Relaxed point defects in In2SnO5 (C2/c)

Each is one defect in a periodic cell, named by the atoms that it adds and removes. Nearby atoms may have rearranged, and its site needn't be the most stable one. Unless it was free, the lattice is the bulk crystal's, which may come from another functional.

In in place of one O atom (In21O49Sn10, charge +1), loosely relaxed in r2SCAN:
80
Lattice="-5.482 8.1305 -0.0189 8.2125 0 6.9526 8.2336 2.7102 -6.8958" pbc="T T T"
O 7.245 4.548 -6.544
O 4.39 6.358 -5.934
In 3.41 8.18 -5.26
O 1.954 9.841 -5.203
In 5.923 5.269 -4.923
O 5.211 8.965 -4.522
O 5.213 3.445 -4.358
O 7.808 4.508 -3.78
O 2.396 7.199 -3.742
Sn 6.836 2.665 -3.402
Sn 6.745 8.13 -3.277
O 11.31 3.643 -3.07
O 0.381 9.01 -3.083
O 5.827 6.285 -3.015
O 8.463 1.891 -2.479
O 8.404 7.27 -2.51
O 2.908 4.608 -2.395
In 2.324 2.64 -1.9
In 13.185 2.749 -1.797
In 7.688 5.407 -1.778
O 0.775 6.491 -1.772
In 2.255 8.176 -1.802
O 6.202 3.713 -1.696
O 11.584 6.462 -1.716
O 6.127 9.206 -1.675
In -0.865 8.076 -1.57
In 10.036 8.125 -1.581
In 10.076 2.764 -1.548
In 4.592 5.417 -1.546
O 3.963 1.854 -0.986
O 3.963 7.352 -1.024
O 9.354 10.01 -0.963
O 9.391 4.639 -0.926
O 1.195 3.425 -0.335
O 11.978 3.685 -0.296
O 6.507 6.375 -0.276
O 0.98 9.007 -0.284
Sn 0.67 5.397 -0.076
Sn 5.497 2.684 0.022
Sn 10.982 5.465 0.038
Sn 5.454 8.127 0.067
O 4.495 4.467 0.347
O 9.956 1.812 0.383
O -1.14 7.195 0.367
O 9.934 7.227 0.404
In -1.85 5.107 0.816
O 1.988 6.533 0.904
O 1.518 0.711 1.02
O 7.065 3.523 1
O 7.043 8.973 0.974
In 0.875 2.57 1.609
In 11.785 2.695 1.614
In 6.371 5.398 1.628
In 0.836 8.141 1.687
O 4.783 1.695 1.771
O 10.328 4.419 1.76
O 4.829 7.102 1.788
In 8.72 2.714 1.886
In 3.336 5.372 1.911
In 8.637 8.116 1.906
In -2.24 8.189 1.864
O 7.984 0.866 2.542
O 2.488 3.516 2.472
O 8.013 6.226 2.531
O 10.566 1.784 3.119
O 5.056 4.482 3.068
O -0.406 7.176 3.136
Sn 4.085 2.707 3.491
Sn 9.622 5.418 3.457
Sn 4.071 8.149 3.46
O 8.598 3.661 3.83
O 3.07 6.354 3.832
O 5.674 1.888 4.45
O 5.651 7.357 4.463
In 4.839 5.49 4.957
O 8.868 1.008 5.212
In 7.371 2.721 5.305
O 6.458 4.549 5.768
O 3.718 6.326 6.615
Sn 2.694 8.119 6.896

In in place of one O atom (In21O49Sn10, charge +3), loosely relaxed in r2SCAN:
80
Lattice="-5.482 8.1305 -0.0189 8.2125 0 6.9526 8.2336 2.7102 -6.8958" pbc="T T T"
O 7.2 4.434 -6.618
In 3.563 8.079 -5.332
O 2.065 9.837 -5.18
In 5.988 5.358 -5.116
O 5.287 3.505 -4.466
In 8.95 6.141 -4.294
O 5.131 8.946 -4.325
O 2.329 7.252 -3.817
O 7.859 4.498 -3.702
Sn 6.824 2.701 -3.436
Sn 6.688 8.11 -3.356
O 11.37 3.637 -3.09
O 5.853 6.285 -3.089
O 0.329 9.062 -3.112
O 2.995 4.684 -2.591
O 8.453 7.195 -2.55
O 8.372 1.929 -2.396
In 2.276 2.829 -2.173
In 2.236 8.153 -1.854
In 13.164 2.7 -1.805
O 11.645 6.443 -1.755
O 6.093 3.701 -1.721
O 0.736 6.416 -1.711
O 6.14 9.134 -1.672
In 10.087 2.73 -1.603
In 7.612 5.307 -1.64
In 4.59 5.455 -1.584
In -0.846 8.108 -1.608
In 10.118 8.098 -1.588
O -1.521 4.549 -1.036
O 9.429 4.643 -1.043
O 9.327 9.927 -1.007
O 3.767 1.927 -0.908
O 3.851 7.294 -0.899
O 1.121 3.529 -0.358
O 11.952 3.635 -0.334
O 6.443 6.351 -0.284
O 0.945 9.003 -0.341
Sn 5.537 2.694 0.02
Sn 0.032 5.356 -0.045
Sn 10.966 5.41 0.019
Sn 10.806 10.787 0.012
Sn 5.438 8.133 0.062
O 9.953 1.795 0.34
O 4.491 4.459 0.33
O -0.97 7.147 0.344
O 9.968 7.209 0.354
In 2.184 1.904 0.575
O 7.12 3.565 0.93
O 12.553 6.243 0.97
O 7.049 8.95 0.98
O 1.472 6.018 1.218
In 11.827 2.703 1.586
In 0.856 8.035 1.634
O 4.856 1.676 1.737
O -0.851 4.433 1.719
O 10.264 4.386 1.73
In 6.371 5.391 1.665
In 8.722 2.645 1.839
In 3.354 5.441 1.818
O 4.813 7.077 1.779
In -2.215 7.974 1.907
In 8.7 8.136 1.87
O 2.676 3.377 2.24
O 7.994 6.271 2.516
O 2.531 8.889 2.486
O 10.586 1.711 3.053
O 5.119 4.476 3.134
O -0.474 7.138 3.125
Sn 9.58 5.458 3.434
Sn 4.223 2.665 3.488
Sn 4.104 8.082 3.505
O 8.633 3.614 3.792
O 3.116 6.28 3.809
O 5.754 1.819 4.459
O 5.68 7.29 4.51
In 4.981 5.405 5.122
O 8.984 1.001 5.293
In 7.413 2.673 5.317
O 3.742 6.406 6.631

In in place of one O atom (In21O49Sn10, charge +5), loosely relaxed in r2SCAN:
80
Lattice="-5.482 8.1305 -0.0189 8.2125 0 6.9526 8.2336 2.7102 -6.8958" pbc="T T T"
Sn 2.783 10.797 -6.856
O 7.422 4.536 -6.524
In 6.08 5.524 -5.228
In 3.589 8.095 -5.196
O 2.07 9.781 -5.075
O 5.364 3.611 -4.615
O 5.319 8.81 -4.324
O 2.299 7.214 -3.723
Sn 6.643 2.667 -3.463
Sn 6.939 7.971 -3.361
O 11.204 3.761 -3.134
O 6.08 6.111 -3.142
O 0.349 9.021 -3.068
In 9.653 5.394 -2.913
O 8.351 3.524 -2.819
O 2.93 4.632 -2.592
O 8.545 7.078 -2.357
In 2.286 2.735 -2.066
O 5.848 3.619 -1.764
O 11.528 6.318 -1.801
O 0.481 6.397 -1.809
In 13.244 2.622 -1.71
In 4.557 5.482 -1.696
In 2.028 7.867 -1.677
O 6.223 9.114 -1.688
In 10.18 2.658 -1.592
In -1.011 8.139 -1.62
In 10.13 8.181 -1.471
O 3.944 7.418 -1.187
In 7.466 4.86 -1.094
O 3.693 1.82 -0.858
O -1.665 4.465 -0.881
O 9.49 4.647 -0.918
O 9.385 9.984 -0.794
O 1.015 3.765 -0.663
O 11.928 3.579 -0.325
O 6.326 6.327 -0.272
O 0.959 9.085 -0.348
Sn 5.306 2.678 0.027
Sn -0.085 5.427 -0.031
Sn 5.411 8.137 0.039
Sn 11.045 5.418 0.117
O 9.773 1.741 0.215
O -1.037 7.202 0.345
O 4.372 4.485 0.363
O 10.039 7.196 0.426
O 7.044 3.662 0.748
O 1.588 6.29 0.791
In 1.123 2.699 1.026
O 12.576 6.292 1.015
O 6.989 8.944 1.03
O 1.535 0.713 1.196
In 0.843 8.074 1.634
In 11.829 2.715 1.652
O -0.464 4.292 1.744
O 10.28 4.337 1.725
In 6.219 5.476 1.746
O 4.662 7.102 1.72
O 4.835 1.633 1.767
In 8.652 2.681 1.77
In 3.158 5.445 1.83
In 8.703 8.111 1.841
In -2.226 7.969 1.911
O 8.015 6.21 2.347
O 2.539 3.43 2.404
O 7.95 0.845 2.517
O 10.55 1.734 3.053
O 5.143 4.463 3.212
O -0.397 7.141 3.176
Sn 9.517 5.396 3.409
Sn 4.331 2.655 3.454
Sn 4.024 8.107 3.483
O 8.507 3.62 3.674
O 3.031 6.293 3.799
O 5.635 7.236 4.379
O 5.722 1.769 4.541
In 7.408 2.695 5.237
In 4.959 5.412 5.156
O 8.927 1.009 5.257
O 3.741 6.315 6.649

In in place of one O atom (In21O49Sn10, charge +4, atomic moments summing to 0.7 μB), loosely relaxed in r2SCAN:
80
Lattice="-5.482 8.1305 -0.0189 8.2125 0 6.9526 8.2336 2.7102 -6.8958" pbc="T T T"
Sn 2.775 10.798 -6.881
O 7.374 4.521 -6.522
In 6.053 5.502 -5.186
In 3.588 8.1 -5.216
O 2.063 9.773 -5.105
O 5.343 3.595 -4.58
O 5.292 8.835 -4.309
O 2.322 7.209 -3.728
Sn 6.649 2.637 -3.464
Sn 6.924 7.985 -3.362
O 11.225 3.755 -3.135
O 6.059 6.125 -3.121
O 0.349 8.995 -3.084
In 9.602 5.363 -2.964
O 8.376 3.38 -2.769
O 2.921 4.621 -2.564
O 8.54 7.11 -2.377
In 2.268 2.726 -2.02
O 5.857 3.628 -1.766
O 11.536 6.327 -1.8
O 0.515 6.404 -1.799
In 13.232 2.633 -1.727
In 4.555 5.472 -1.685
In 2.049 7.9 -1.704
O 6.215 9.109 -1.684
In 10.162 2.629 -1.603
In -0.998 8.135 -1.626
In 10.122 8.173 -1.492
In 7.475 4.859 -1.103
O 3.934 7.391 -1.135
O 3.74 1.826 -0.891
O -1.65 4.496 -0.923
O 9.499 4.645 -0.935
O 9.384 9.99 -0.831
O 1 3.737 -0.611
O 0.979 9.091 -0.354
O 11.933 3.578 -0.324
O 6.359 6.336 -0.252
Sn 5.324 2.681 0.028
Sn -0.086 5.434 -0.04
Sn 5.422 8.134 0.046
Sn 11.05 5.416 0.1
O 9.809 1.748 0.249
O -1.042 7.21 0.335
O 4.4 4.495 0.361
O 10.035 7.19 0.417
O 7.06 3.661 0.751
O 1.563 6.273 0.834
O 12.574 6.288 1.015
O 6.996 8.946 1.036
O 1.561 0.718 1.109
In 1.024 2.711 1.13
In 0.841 8.081 1.631
In 11.813 2.712 1.654
O -0.548 4.34 1.73
O 10.278 4.349 1.727
In 6.231 5.472 1.744
O 4.679 7.105 1.728
O 4.862 1.641 1.762
In 8.655 2.687 1.778
In 3.172 5.45 1.819
In 8.706 8.101 1.825
In -2.237 7.984 1.903
O 2.597 3.452 2.392
O 8.015 6.217 2.379
O 7.959 0.844 2.501
O 10.557 1.741 3.079
O 5.177 4.463 3.218
O -0.418 7.155 3.161
Sn 4.325 2.667 3.445
Sn 9.529 5.395 3.42
Sn 4.028 8.114 3.478
O 8.51 3.624 3.684
O 3.044 6.299 3.791
O 5.632 7.25 4.388
O 5.72 1.779 4.535
In 4.955 5.418 5.142
O 8.906 1.015 5.242
In 7.4 2.706 5.247
O 3.73 6.307 6.628

In in place of one Sn atom (In21O50Sn9, charge -1), relaxed in r2SCAN:
80
Lattice="-5.482 8.1305 -0.0189 8.2125 0 6.9526 8.2336 2.7102 -6.8958" pbc="T T T"
O 7.242 4.591 -6.552
In 3.604 8.118 -5.299
In 6.006 5.409 -5.069
O 2.056 9.746 -5.125
O 5.293 3.522 -4.434
O 5.288 8.937 -4.431
O 7.867 4.481 -3.765
O 2.389 7.189 -3.776
Sn 6.867 2.694 -3.442
Sn 6.869 8.129 -3.438
O 11.356 3.627 -3.078
O 5.87 6.337 -3.112
O 0.375 9.041 -3.108
O 2.946 4.594 -2.461
O 8.42 1.894 -2.401
O 8.437 7.307 -2.441
In 2.226 2.711 -1.835
In 13.202 2.729 -1.802
In 7.72 5.429 -1.822
In 2.226 8.137 -1.831
O 6.174 3.745 -1.713
O 11.641 6.431 -1.701
O 0.692 6.457 -1.731
O 6.163 9.153 -1.715
In 10.115 2.719 -1.588
In 4.628 5.426 -1.614
In -0.865 8.144 -1.622
In 10.114 8.163 -1.562
O 3.932 1.911 -1.005
O -1.55 4.622 -1.026
O 9.386 4.588 -0.954
O 3.911 7.305 -0.982
O 9.311 9.974 -0.936
O 11.955 3.631 -0.295
O 1.026 3.668 -0.337
O 6.477 6.339 -0.318
O 0.996 9.057 -0.328
Sn 5.486 2.714 0.017
Sn 0.007 5.423 -0.001
Sn 10.959 5.417 0.034
Sn 5.48 8.126 0.016
O -0.989 7.21 0.328
O 9.97 1.783 0.36
O 4.49 4.502 0.351
O 9.941 7.173 0.369
O 1.657 0.868 0.966
O 7.055 3.535 1.015
O 1.579 6.252 0.988
O 7.036 8.931 1.035
O 12.516 6.219 1.058
In 0.852 2.677 1.594
In 6.339 5.414 1.646
In 0.851 8.122 1.62
O 4.804 1.687 1.747
In 11.831 2.697 1.654
O -0.675 4.41 1.734
O 4.793 7.096 1.746
O 10.273 4.383 1.763
In -2.236 8.11 1.835
In 8.74 2.703 1.864
In 3.245 5.411 1.854
In 8.741 8.13 1.866
O 2.546 8.946 2.432
O 2.529 3.533 2.473
O 8.019 6.248 2.494
O 10.592 1.799 3.14
O 5.097 4.504 3.144
O -0.391 7.215 3.11
Sn 4.098 2.711 3.469
Sn 9.589 5.42 3.492
Sn 4.1 8.148 3.474
O 8.576 3.652 3.808
O 3.1 6.36 3.798
O 5.678 1.903 4.464
O 5.673 7.32 4.466
In 4.961 5.433 5.101
O 8.91 1.096 5.157
In 7.363 2.722 5.332
O 3.726 6.25 6.585
In 2.732 8.13 6.931
